Relaxed point defects in Ca4EuB3O10 (Cm)

Each is one defect in a periodic cell, named by the atoms that it adds and removes. Nearby atoms may have rearranged, and its site needn't be the most stable one. Unless it was free, the lattice is the bulk crystal's, which may come from another functional.

One B vacancy (B17Ca24Eu6O60, net moment 37 μB), relaxed in r2SCAN:
107
Lattice="-2.6486 8.0167 -6.9811 0 16.0335 0 4.14 16.0335 -20.9958" pbc="T T T"
O 1.754 32.074 -27.013
O 2.195 24.049 -24.193
O 1.094 32.077 -23.525
Ca 1.564 29.14 -23.323
Ca 1.567 34.986 -23.321
B 2.428 32.069 -23.181
O 3.089 30.871 -23.01
O 3.098 33.262 -23.008
O 1.647 21.303 -22.523
O 1.648 26.79 -22.522
Eu 3.205 24.053 -22.126
B 2.784 20.925 -21.844
B 2.783 27.175 -21.845
O 2.788 19.731 -21.162
O 2.782 28.372 -21.166
O 1.48 24.05 -20.684
O 0.404 32.067 -20.029
Ca 0.88 18.966 -19.826
Ca 0.878 29.137 -19.827
B 1.741 32.067 -19.69
O 2.405 17.23 -19.522
O 2.406 30.872 -19.522
O 0.931 21.343 -19.019
O 0.932 26.754 -19.021
Eu 2.501 24.055 -18.64
O 3.205 21.726 -18.355
O 3.206 26.384 -18.354
B 2.065 20.941 -18.343
B 2.063 27.163 -18.344
O 2.058 19.736 -17.68
O 2.049 28.37 -17.685
Ca 3.441 14.214 -17.502
Ca 3.44 17.85 -17.501
O 0.786 24.051 -17.175
O -0.299 16.031 -16.519
Ca 0.186 18.943 -16.309
Ca 0.186 29.164 -16.31
B 1.039 16.034 -16.188
O 1.711 14.842 -16.027
O 1.706 17.229 -16.027
O 0.25 21.285 -15.516
O 0.251 26.817 -15.517
Eu 1.843 24.052 -15.151
O 2.519 21.726 -14.867
O 2.519 26.378 -14.864
B 1.394 20.926 -14.84
B 1.394 27.178 -14.84
O 1.402 12.335 -14.146
O 1.404 19.736 -14.145
Ca 2.741 14.24 -14.015
Ca 2.739 17.826 -14.015
O 0.119 24.051 -13.71
Ca -0.517 12.953 -12.827
Ca -0.518 19.116 -12.827
O 0.074 16.034 -12.711
O 0.893 14.858 -12.522
O 0.891 17.21 -12.521
O -0.395 21.375 -12.027
O -0.392 26.727 -12.028
Eu 1.143 24.05 -11.68
O 1.863 10.322 -11.338
B 0.729 11.103 -11.338
B 0.727 20.965 -11.338
O 1.861 21.746 -11.339
O 0.699 12.314 -10.685
O 0.697 19.754 -10.686
Ca 2.038 14.233 -10.468
Ca 2.038 17.837 -10.468
O -0.595 24.05 -10.22
O -1.695 16.033 -9.517
Ca -1.199 13.078 -9.336
Ca -1.198 18.99 -9.336
B -0.36 16.034 -9.18
O 0.301 14.836 -9.007
O 0.301 17.231 -9.006
O -1.063 10.724 -8.525
O -1.064 21.345 -8.526
Eu 0.397 8.016 -8.251
O 1.166 10.261 -7.773
B 0.05 11.09 -7.807
B 0.049 20.977 -7.807
O 1.165 21.806 -7.772
O 0.064 12.289 -7.132
O 0.062 19.777 -7.134
Ca -2.641 9.818 -6.973
Ca 1.357 14.249 -7.002
Ca 1.359 17.82 -7.003
Ca -2.643 22.248 -6.975
O -1.193 8.016 -6.665
Ca -1.901 13.093 -5.827
Ca -1.898 18.971 -5.826
B -1.049 16.035 -5.683
O -0.387 14.836 -5.519
O -0.381 17.23 -5.517
O -1.784 10.753 -5.029
O -1.783 21.312 -5.031
Eu -0.254 8.016 -4.596
B -0.642 4.912 -4.36
O 0.493 5.712 -4.4
O 0.493 10.321 -4.4
B -0.642 11.12 -4.359
O -0.629 3.732 -3.653
O -0.63 12.3 -3.652
Ca 0.669 14.226 -3.507
Ca 0.673 17.843 -3.507
O -0.226 5.689 -0.865
O -0.224 10.348 -0.865
